Relaxed structures: Ti2Pt3

Films of Ti2Pt3 with (001) faces were cut to different thicknesses. Each has the bulk's composition, and bare surfaces. Indices refer to the conventional cell of the ordered crystal (Cmcm). The in-plane lattice was held at the bulk's, and all atoms relaxed.

The (001) surface of Ti2Pt3 (Cmcm), 4.6 Å film, relaxed in r2SCAN:
10
Lattice="4.751 0 0 -2.3755 7.0901 0 0 0 15.2942" pbc="T T F"
Pt 1.188 2.735 6.483
Pt -1.188 4.355 6.483
Ti 3.563 1.613 6.577
Ti 1.188 5.477 6.577
Pt 1.188 0 6.69
Pt 3.563 0 8.604
Ti 1.188 1.613 8.717
Ti -1.188 5.477 8.717
Pt 3.563 2.735 8.811
Pt 1.188 4.355 8.811

The (001) surface of Ti2Pt3 (Cmcm), 4.6 Å film, relaxed in PBEsol:
10
Lattice="4.7412 0 0 -2.3706 7.0153 0 0 0 15.2942" pbc="T T F"
Pt 1.185 2.712 6.504
Pt -1.185 4.303 6.504
Ti 3.556 1.584 6.565
Ti 1.185 5.431 6.565
Pt 1.185 0 6.693
Pt 3.556 0 8.601
Ti 1.185 1.584 8.73
Ti -1.185 5.431 8.73
Pt 3.556 2.712 8.79
Pt 1.185 4.303 8.79

The (001) surface of Ti2Pt3 (Cmcm), 6.9 Å film, relaxed in r2SCAN:
15
Lattice="4.751 0 0 -2.3755 7.0901 0 0 0 17.5884" pbc="T T F"
Ti 3.63 1.583 6.508
Pt 1.255 2.761 6.505
Pt -1.121 4.329 6.505
Ti 1.255 5.507 6.508
Pt 1.255 0 6.712
Pt 3.63 0 8.794
Ti 1.255 1.585 8.794
Pt 3.63 2.719 8.794
Pt 1.255 4.371 8.794
Ti -1.121 5.505 8.794
Pt 1.255 0 10.877
Ti 3.63 1.583 11.081
Pt 1.255 2.761 11.083
Pt -1.121 4.329 11.083
Ti 1.255 5.507 11.081

The (001) surface of Ti2Pt3 (Cmcm), 6.9 Å film, relaxed in PBEsol:
15
Lattice="4.7412 0 0 -2.3706 7.0153 0 0 0 17.5884" pbc="T T F"
Ti 3.623 1.559 6.51
Pt 1.252 2.74 6.521
Pt -1.118 4.275 6.521
Ti 1.252 5.457 6.51
Pt 1.252 0 6.712
Pt 3.623 0 8.794
Ti 1.252 1.562 8.794
Pt 3.623 2.694 8.794
Pt 1.252 4.321 8.794
Ti -1.118 5.453 8.794
Pt 1.252 0 10.876
Ti 3.623 1.559 11.078
Pt 1.252 2.74 11.068
Pt -1.118 4.275 11.068
Ti 1.252 5.457 11.078

The (001) surface of Ti2Pt3 (Cmcm), 9.2 Å film, relaxed in r2SCAN:
20
Lattice="4.751 0 0 -2.3755 7.0901 0 0 0 19.8826" pbc="T T F"
Ti 3.42 1.593 6.504
Pt 1.044 2.755 6.492
Pt -1.332 4.335 6.492
Ti 1.045 5.497 6.504
Pt 0.987 0 6.665
Pt 3.252 0 8.668
Ti 1.014 1.559 8.759
Pt 3.36 2.73 8.802
Pt 0.985 4.36 8.802
Ti -1.362 5.532 8.759
Ti 3.737 1.559 11.124
Pt 1.391 2.73 11.08
Pt -0.985 4.36 11.08
Ti 1.362 5.532 11.124
Pt 1.499 0 11.214
Pt 3.764 0 13.218
Ti 1.331 1.593 13.378
Pt 3.707 2.755 13.39
Pt 1.332 4.335 13.39
Ti -1.045 5.497 13.378

The (001) surface of Ti2Pt3 (Cmcm), 9.2 Å film, relaxed in PBEsol:
20
Lattice="4.7412 0 0 -2.3706 7.0153 0 0 0 19.8826" pbc="T T F"
Ti 3.422 1.567 6.517
Pt 1.052 2.734 6.523
Pt -1.319 4.282 6.523
Ti 1.051 5.449 6.517
Pt 1.01 0 6.676
Pt 3.244 0 8.688
Ti 0.984 1.533 8.772
Pt 3.316 2.711 8.811
Pt 0.945 4.304 8.811
Ti -1.387 5.482 8.772
Ti 3.758 1.533 11.11
Pt 1.425 2.711 11.072
Pt -0.945 4.304 11.072
Ti 1.387 5.482 11.11
Pt 1.497 0 11.194
Pt 3.731 0 13.206
Ti 1.319 1.567 13.366
Pt 3.689 2.734 13.36
Pt 1.319 4.282 13.36
Ti -1.051 5.449 13.366
